Relaxed point defects in Rh7B3 (P63mc)

Each is one defect in a periodic cell, named by the atoms that it adds and removes. Nearby atoms may have rearranged, and its site needn't be the most stable one. Unless it was free, the lattice is the bulk crystal's, which may come from another functional.

One interstitial Ne atom (B24NeRh56), relaxed in r2SCAN with the lattice free:
81
Lattice="-3.7592 6.5092 4.8198 -11.2666 -6.5048 0.0026 30.0499 -0.0099 -0.0052" pbc="T T T"
Rh 14.915 -6.003 0.045
Rh 7.516 -5.907 0.049
Rh -6.151 -3.551 0.004
Rh -1.491 -3.606 0.048
Rh 6.159 -3.557 0.049
Rh 8.914 -3.533 0.035
Rh 3.777 -2.178 0.004
Rh 18.786 -2.155 0.002
Rh -7.394 -5.984 0.102
Rh 1.466 -3.65 0.07
Rh 16.355 -3.42 0.068
Rh 21.171 -3.422 0.097
Rh 3.786 -4.893 0.604
Rh -1.372 -0.792 0.622
Rh 13.597 -0.829 0.574
Rh 16.439 -0.789 0.601
Rh -3.771 -4.952 0.708
Rh 11.267 -4.897 0.703
Rh 18.792 -4.906 0.658
Rh 1.397 -0.797 0.661
Rh 8.909 -0.814 0.703
Rh 23.876 -0.8 0.703
Rh 6.159 -0.802 0.757
Rh 21.168 -0.78 0.755
B 0.005 -2.481 1.11
B 27.904 1.235 1.105
B 7.529 -2.448 1.219
B 2.164 1.25 1.151
B 9.63 1.16 1.218
B 20.428 1.23 1.216
B 24.603 1.245 1.215
B -7.449 -2.455 1.284
B 14.944 -2.415 1.274
B 12.898 1.13 1.274
B 17.158 1.226 1.285
B 5.416 1.282 1.282
Rh 26.289 2.055 2.31
Rh 11.174 2.216 2.313
Rh -5.181 -2.991 2.429
Rh -2.439 -2.971 2.433
Rh 2.392 -2.971 2.444
Rh 12.685 -2.97 2.411
Rh -12.644 -2.948 2.447
Rh -3.793 -0.627 2.433
Rh 18.784 -0.557 2.45
Rh 11.287 -0.549 2.411
Rh 3.734 2.156 2.408
Rh 18.891 2.227 2.364
Rh 5.16 -2.978 2.452
Rh -9.901 -2.927 2.485
Rh 9.946 -2.937 2.454
Rh 3.781 -0.606 2.482
Ne 15.017 -0.009 2.497
Rh -0.01 -1.599 3.006
Rh -1.39 0.791 3.006
Rh 1.381 0.798 3.022
Rh 7.511 -1.588 3.132
Rh -6.142 0.792 3.122
Rh 8.881 0.79 3.119
Rh 21.164 0.785 3.129
Rh -7.521 -1.591 3.157
Rh 6.128 0.787 3.154
Rh 16.822 1.033 3.412
Rh 13.249 1.053 3.399
Rh 26.32 4.433 3.396
B -2.118 -1.223 3.54
B 12.832 -1.271 3.626
B -12.842 -1.248 3.643
B -5.395 -1.245 3.633
B 2.095 -1.223 3.575
B 9.648 -1.208 3.635
B -0.012 2.425 3.575
B 22.561 2.445 3.633
B 7.491 2.455 3.63
B 15.031 2.512 3.638
B -9.641 -1.202 3.677
B 5.405 -1.244 3.675
Rh -3.764 0.589 4.801
Rh 9.894 2.951 4.799
Rh 7.497 4.328 4.779
Rh 22.506 4.314 4.806
